Relaxed structures from a DFT study of O on N's site in GaN (P63mc)

They can include metastable forms and reference structures, such as a clean host or a free molecule. Learned potentials proposed many of the starting structures, and made any amorphous part.

A periodic cell (Ga78N77O, charge +1), relaxed in HSE06:
156
Lattice="11.1469 -2.7582 5.178 -1.5924 -8.2745 10.356 6.3697 -5.5163 -10.356" pbc="T T T"
N 7.963 -6.436 -8.401
Ga 6.369 -7.355 -7.768
N 6.369 -7.356 -5.812
N 9.555 -7.356 -5.813
N 12.741 -7.357 -5.817
N 4.777 -4.596 -5.812
Ga 6.369 -9.197 -5.181
Ga 4.775 -6.437 -5.182
Ga 7.962 -6.442 -5.188
Ga 11.149 -6.437 -5.182
N 6.368 -9.195 -3.226
N 9.553 -9.194 -3.226
N 12.739 -9.194 -3.226
N 15.924 -9.194 -3.224
N 4.775 -6.436 -3.226
N 7.961 -6.436 -3.212
N 11.148 -6.437 -3.227
N 3.184 -3.677 -3.226
N 6.369 -3.677 -3.212
Ga 7.961 -4.597 -2.684
Ga 4.774 -10.114 -2.592
Ga 7.961 -10.115 -2.592
Ga 11.148 -10.114 -2.593
Ga 14.332 -10.113 -2.59
Ga 6.36 -7.361 -2.598
Ga 9.563 -7.361 -2.598
Ga 12.743 -7.357 -2.592
Ga 15.924 -7.355 -2.591
Ga 4.768 -4.602 -2.597
N 6.37 -12.87 -0.637
N 4.777 -10.111 -0.638
N 7.962 -10.109 -0.637
N 11.147 -10.11 -0.639
N 14.331 -10.113 -0.637
N 3.185 -7.354 -0.638
N 12.738 -7.354 -0.638
N 6.37 -7.343 -0.641
N 9.554 -7.343 -0.641
N 4.787 -4.602 -0.641
O 7.962 -4.596 -0.64
N 11.136 -4.602 -0.641
N 3.187 -1.839 -0.637
Ga 4.778 -11.952 0.001
Ga 7.961 -11.952 0
Ga 11.147 -11.949 -0.001
Ga 14.331 -11.95 -0.001
Ga 6.366 -9.202 -0.001
Ga 9.557 -9.202 -0.001
Ga 12.74 -9.194 -0.001
Ga 7.962 -6.514 0.021
Ga 4.768 -6.441 0.005
Ga 11.155 -6.44 0.005
Ga 14.33 -6.436 -0.002
Ga 3.176 -3.676 0
Ga 6.301 -3.638 0.022
Ga 1.592 -0.917 0.001
N 7.962 -6.427 1.942
N 6.376 -3.681 1.942
N 9.547 -3.681 1.942
N 9.556 -14.712 1.951
N 4.778 -11.951 1.955
N 7.962 -11.952 1.954
N 11.146 -11.951 1.952
N 14.331 -11.953 1.951
N 3.184 -9.194 1.952
N 6.37 -9.19 1.951
N 9.552 -9.19 1.95
N 12.738 -9.193 1.951
N 1.591 -6.436 1.951
N 4.776 -6.436 1.952
N 11.146 -6.435 1.952
N 3.188 -3.678 1.95
Ga 6.369 -12.871 2.589
Ga 9.555 -12.87 2.587
Ga 12.738 -12.867 2.589
Ga 4.776 -10.112 2.587
Ga 7.962 -10.113 2.588
Ga 11.146 -10.113 2.588
Ga 14.327 -10.115 2.586
Ga 3.181 -7.356 2.589
Ga 6.363 -7.356 2.592
Ga 9.56 -7.356 2.593
Ga 12.74 -7.357 2.588
Ga 1.591 -4.598 2.587
Ga 4.772 -4.601 2.593
Ga 7.962 -4.596 2.597
Ga 11.152 -4.6 2.594
Ga 3.184 -1.839 2.588
Ga 6.371 -1.832 2.593
N 14.333 -15.63 4.54
N 9.555 -12.872 4.543
N 12.739 -12.872 4.541
N 1.589 -10.114 4.54
N 4.776 -10.112 4.543
N 7.962 -10.112 4.543
N 11.147 -10.112 4.54
N 3.184 -7.354 4.541
N 6.371 -7.352 4.539
N 9.554 -7.352 4.54
N 12.741 -7.355 4.54
N 1.592 -4.598 4.54
N 4.78 -4.596 4.539
N 7.963 -4.596 4.538
N 11.147 -4.595 4.541
N 6.37 -12.871 4.552
Ga 12.74 -14.71 5.178
Ga 11.149 -11.951 5.175
Ga 14.33 -11.953 5.177
Ga 4.772 -11.948 5.168
Ga 7.967 -11.949 5.167
Ga 3.182 -9.192 5.175
Ga 6.369 -9.191 5.174
Ga 9.556 -9.192 5.175
Ga 12.738 -9.195 5.177
Ga 1.591 -6.436 5.176
Ga 4.776 -6.436 5.177
Ga 7.962 -6.435 5.18
Ga 11.147 -6.435 5.178
Ga 3.184 -3.68 5.175
Ga 6.37 -3.678 5.18
Ga 9.556 -3.676 5.181
N 12.74 -14.711 7.13
N 7.961 -11.952 7.143
N 11.145 -11.952 7.13
N 3.183 -9.194 7.13
N 6.368 -9.192 7.129
N 9.553 -9.194 7.129
N 1.59 -6.436 7.129
N 4.776 -6.435 7.129
N 7.962 -6.435 7.129
N 11.147 -6.435 7.129
Ga 9.563 -12.876 7.758
Ga 12.74 -12.872 7.763
Ga 1.591 -10.112 7.765
Ga 4.776 -10.102 7.758
Ga 7.961 -10.102 7.758
Ga 11.147 -10.112 7.764
Ga -0.001 -7.354 7.767
Ga 3.183 -7.352 7.763
Ga 9.555 -7.353 7.764
Ga 6.369 -7.35 7.764
N 4.786 -10.118 9.715
N 7.951 -10.119 9.715
N 11.143 -10.115 9.718
N 3.186 -7.354 9.718
N 6.369 -7.354 9.718
N 9.551 -7.356 9.717
Ga 11.154 -11.95 10.355
Ga 8.029 -11.912 10.378
Ga 3.179 -9.186 10.356
Ga 6.369 -9.183 10.361
Ga 9.559 -9.187 10.355
N 11.143 -11.953 12.306
N 6.369 -9.194 12.308
N 9.551 -9.197 12.306
Ga 7.96 -10.106 12.949

A periodic cell (Ga78N77O, charge +1), relaxed in DD-r2SCAN (18.4% exact exchange):
156
Lattice="11.0986 -2.7462 5.1569 -1.5855 -8.2385 10.3138 6.342 -5.4924 -10.3138" pbc="T T T"
N 7.928 -6.408 -8.366
Ga 6.342 -7.324 -7.735
N 6.341 -7.325 -5.788
N 9.513 -7.324 -5.788
N 12.685 -7.325 -5.793
N 4.756 -4.576 -5.788
Ga 6.341 -9.157 -5.159
Ga 4.754 -6.409 -5.16
Ga 7.927 -6.415 -5.166
Ga 11.1 -6.41 -5.16
N 6.34 -9.155 -3.213
N 9.511 -9.154 -3.213
N 12.684 -9.155 -3.213
N 15.855 -9.154 -3.21
N 4.754 -6.409 -3.213
N 7.926 -6.408 -3.198
N 11.099 -6.409 -3.214
N 3.17 -3.661 -3.212
N 6.342 -3.662 -3.198
Ga 7.927 -4.577 -2.67
Ga 4.753 -10.071 -2.58
Ga 7.926 -10.072 -2.58
Ga 11.099 -10.07 -2.581
Ga 14.27 -10.069 -2.578
Ga 6.332 -7.33 -2.586
Ga 9.521 -7.329 -2.586
Ga 12.688 -7.325 -2.581
Ga 15.855 -7.323 -2.579
Ga 4.747 -4.582 -2.586
N 6.343 -12.815 -0.634
N 4.756 -10.068 -0.635
N 7.927 -10.066 -0.634
N 11.098 -10.066 -0.636
N 14.269 -10.069 -0.634
N 3.171 -7.323 -0.635
N 6.342 -7.311 -0.638
N 9.512 -7.311 -0.638
N 12.683 -7.322 -0.635
N 4.767 -4.582 -0.638
O 7.927 -4.577 -0.637
N 11.086 -4.582 -0.638
N 3.173 -1.832 -0.634
Ga 4.758 -11.901 0.002
Ga 7.927 -11.9 0.001
Ga 11.098 -11.897 0
Ga 14.268 -11.898 -0.001
Ga 6.338 -9.162 0
Ga 9.516 -9.161 0
Ga 12.685 -9.155 -0.001
Ga 7.927 -6.484 0.021
Ga 4.746 -6.413 0.006
Ga 11.106 -6.413 0.006
Ga 14.268 -6.408 -0.002
Ga 3.162 -3.66 0
Ga 6.276 -3.623 0.022
Ga 1.585 -0.913 0.002
N 9.515 -14.649 1.943
N 4.757 -11.9 1.947
N 7.927 -11.9 1.947
N 11.097 -11.899 1.944
N 14.268 -11.901 1.943
N 3.171 -9.154 1.944
N 6.342 -9.151 1.943
N 9.511 -9.15 1.942
N 12.682 -9.154 1.943
N 1.584 -6.408 1.944
N 4.755 -6.408 1.945
N 7.927 -6.399 1.934
N 11.098 -6.407 1.945
N 3.174 -3.663 1.943
N 6.349 -3.666 1.934
N 9.505 -3.666 1.934
Ga 6.342 -12.815 2.58
Ga 9.513 -12.814 2.578
Ga 12.683 -12.812 2.579
Ga 4.755 -10.069 2.578
Ga 7.927 -10.069 2.578
Ga 11.098 -10.069 2.578
Ga 14.265 -10.072 2.576
Ga 3.167 -7.325 2.579
Ga 6.335 -7.324 2.582
Ga 9.518 -7.325 2.583
Ga 12.684 -7.326 2.578
Ga 1.585 -4.578 2.578
Ga 4.751 -4.581 2.583
Ga 7.927 -4.576 2.588
Ga 11.103 -4.581 2.584
Ga 3.171 -1.831 2.578
Ga 6.343 -1.824 2.583
N 14.271 -15.563 4.523
N 6.342 -12.816 4.534
N 9.513 -12.816 4.525
N 12.684 -12.816 4.523
N 1.582 -10.07 4.522
N 4.755 -10.068 4.526
N 7.927 -10.068 4.525
N 11.098 -10.069 4.522
N 3.17 -7.323 4.523
N 6.344 -7.321 4.521
N 9.512 -7.321 4.522
N 12.686 -7.324 4.522
N 1.585 -4.578 4.522
N 4.759 -4.576 4.521
N 7.929 -4.576 4.521
N 11.098 -4.575 4.523
Ga 4.751 -11.897 5.148
Ga 7.933 -11.897 5.148
Ga 12.685 -14.646 5.157
Ga 11.1 -11.899 5.155
Ga 14.267 -11.901 5.157
Ga 3.168 -9.152 5.155
Ga 6.342 -9.151 5.154
Ga 9.514 -9.152 5.155
Ga 12.682 -9.155 5.157
Ga 1.584 -6.408 5.156
Ga 4.755 -6.408 5.156
Ga 7.928 -6.407 5.16
Ga 11.099 -6.407 5.158
Ga 3.17 -3.665 5.155
Ga 6.342 -3.662 5.16
Ga 9.514 -3.661 5.162
N 12.684 -14.647 7.101
N 7.926 -11.9 7.115
N 11.097 -11.9 7.101
N 3.168 -9.154 7.101
N 6.34 -9.152 7.1
N 9.512 -9.154 7.101
N 1.583 -6.409 7.1
N 4.755 -6.408 7.1
N 7.927 -6.407 7.101
N 11.099 -6.408 7.101
Ga 9.522 -12.821 7.727
Ga 12.685 -12.816 7.732
Ga 1.583 -10.069 7.735
Ga 4.755 -10.058 7.728
Ga 7.927 -10.058 7.727
Ga 11.099 -10.068 7.733
Ga -0.001 -7.323 7.736
Ga 3.169 -7.321 7.733
Ga 6.341 -7.318 7.733
Ga 9.513 -7.321 7.733
N 4.766 -10.075 9.676
N 7.916 -10.076 9.675
N 11.094 -10.071 9.679
N 3.172 -7.322 9.679
N 6.341 -7.322 9.678
N 9.51 -7.325 9.678
Ga 7.992 -11.862 10.336
Ga 11.105 -11.899 10.313
Ga 3.165 -9.146 10.314
Ga 6.341 -9.143 10.32
Ga 9.517 -9.148 10.313
N 11.094 -11.901 12.256
N 6.341 -9.154 12.258
N 9.509 -9.157 12.256
Ga 7.925 -10.062 12.898

A periodic cell (Ga78N77O, charge +1), relaxed in r2SCAN:
156
Lattice="11.1433 -2.7573 5.1844 -1.5919 -8.2718 10.3687 6.3676 -5.5145 -10.3687" pbc="T T T"
N 7.96 -6.434 -8.412
Ga 6.367 -7.353 -7.776
N 6.367 -7.354 -5.82
N 9.551 -7.354 -5.821
N 12.736 -7.355 -5.824
N 4.775 -4.595 -5.82
Ga 6.367 -9.194 -5.186
Ga 4.773 -6.435 -5.187
Ga 7.959 -6.44 -5.193
Ga 11.145 -6.435 -5.187
N 6.366 -9.192 -3.231
N 9.55 -9.191 -3.231
N 12.735 -9.192 -3.231
N 15.919 -9.191 -3.229
N 4.773 -6.435 -3.231
N 7.958 -6.434 -3.217
N 11.144 -6.435 -3.232
N 3.183 -3.676 -3.23
N 6.367 -3.676 -3.217
Ga 7.959 -4.595 -2.684
Ga 4.773 -10.111 -2.593
Ga 7.958 -10.112 -2.593
Ga 11.144 -10.11 -2.594
Ga 14.327 -10.11 -2.592
Ga 6.357 -7.359 -2.599
Ga 9.56 -7.358 -2.599
Ga 12.739 -7.355 -2.593
Ga 15.919 -7.353 -2.592
Ga 4.766 -4.601 -2.599
N 6.368 -12.866 -0.638
N 4.776 -10.108 -0.639
N 7.96 -10.107 -0.638
N 11.143 -10.107 -0.64
N 14.326 -10.11 -0.639
N 3.184 -7.352 -0.639
N 12.734 -7.352 -0.639
N 6.367 -7.341 -0.642
N 9.551 -7.341 -0.643
N 4.785 -4.601 -0.642
O 7.959 -4.595 -0.641
N 11.132 -4.601 -0.643
N 3.186 -1.839 -0.638
Ga 4.777 -11.949 0.002
Ga 7.959 -11.948 0.002
Ga 11.143 -11.946 0.001
Ga 14.326 -11.946 0.001
Ga 6.364 -9.2 0.001
Ga 9.554 -9.199 0.001
Ga 12.736 -9.192 0.001
Ga 7.959 -6.511 0.023
Ga 4.766 -6.439 0.007
Ga 11.151 -6.438 0.007
Ga 14.326 -6.434 -0.001
Ga 3.175 -3.675 0.002
Ga 6.3 -3.637 0.023
Ga 1.592 -0.917 0.003
N 7.959 -6.425 1.944
N 6.374 -3.68 1.944
N 9.544 -3.68 1.944
N 9.553 -14.707 1.953
N 4.776 -11.948 1.956
N 7.959 -11.948 1.956
N 11.142 -11.947 1.953
N 14.326 -11.949 1.953
N 3.183 -9.191 1.954
N 6.367 -9.188 1.953
N 9.549 -9.188 1.952
N 12.734 -9.191 1.953
N 1.59 -6.434 1.953
N 4.774 -6.434 1.954
N 11.143 -6.433 1.955
N 3.186 -3.677 1.953
Ga 6.367 -12.867 2.593
Ga 9.552 -12.866 2.592
Ga 12.734 -12.863 2.594
Ga 4.774 -10.109 2.592
Ga 7.959 -10.11 2.593
Ga 11.143 -10.11 2.593
Ga 14.323 -10.112 2.591
Ga 3.179 -7.354 2.594
Ga 6.36 -7.354 2.597
Ga 9.557 -7.355 2.598
Ga 12.736 -7.356 2.593
Ga 1.591 -4.596 2.592
Ga 4.77 -4.6 2.597
Ga 7.959 -4.595 2.601
Ga 11.148 -4.599 2.599
Ga 3.183 -1.838 2.593
Ga 6.369 -1.831 2.597
N 14.328 -15.625 4.546
N 9.552 -12.868 4.548
N 12.735 -12.867 4.546
N 1.588 -10.111 4.545
N 4.774 -10.109 4.548
N 7.96 -10.109 4.548
N 11.143 -10.109 4.545
N 3.183 -7.352 4.546
N 6.369 -7.35 4.544
N 9.551 -7.35 4.545
N 12.737 -7.353 4.545
N 1.591 -4.596 4.545
N 4.778 -4.595 4.544
N 7.961 -4.594 4.543
N 11.143 -4.594 4.546
N 6.367 -12.867 4.556
Ga 12.736 -14.705 5.186
Ga 4.77 -11.945 5.176
Ga 7.964 -11.946 5.176
Ga 11.145 -11.947 5.183
Ga 14.325 -11.949 5.186
Ga 3.181 -9.189 5.183
Ga 6.367 -9.189 5.182
Ga 9.553 -9.19 5.184
Ga 12.733 -9.192 5.186
Ga 1.591 -6.434 5.184
Ga 4.774 -6.434 5.185
Ga 7.96 -6.433 5.188
Ga 11.144 -6.433 5.186
Ga 3.183 -3.679 5.183
Ga 6.367 -3.677 5.187
Ga 9.553 -3.676 5.189
N 12.735 -14.706 7.138
N 11.142 -11.948 7.138
N 3.181 -9.191 7.138
N 6.366 -9.189 7.137
N 9.55 -9.191 7.138
N 1.589 -6.434 7.138
N 4.774 -6.433 7.137
N 7.959 -6.433 7.137
N 11.143 -6.434 7.138
N 7.958 -11.948 7.151
Ga 9.56 -12.872 7.769
Ga 12.736 -12.868 7.775
Ga 1.59 -10.109 7.777
Ga 4.774 -10.099 7.77
Ga 7.958 -10.099 7.769
Ga 11.143 -10.109 7.775
Ga -0.001 -7.352 7.778
Ga 3.182 -7.35 7.775
Ga 9.551 -7.35 7.775
Ga 6.367 -7.347 7.775
N 4.785 -10.115 9.726
N 7.948 -10.115 9.726
N 11.139 -10.112 9.729
N 3.186 -7.352 9.729
N 6.367 -7.352 9.729
N 9.548 -7.354 9.729
Ga 8.026 -11.909 10.392
Ga 11.15 -11.946 10.369
Ga 3.177 -9.183 10.37
Ga 6.367 -9.18 10.376
Ga 9.556 -9.185 10.369
N 11.139 -11.949 12.321
N 6.367 -9.19 12.323
N 9.548 -9.194 12.32
Ga 7.958 -10.102 12.967
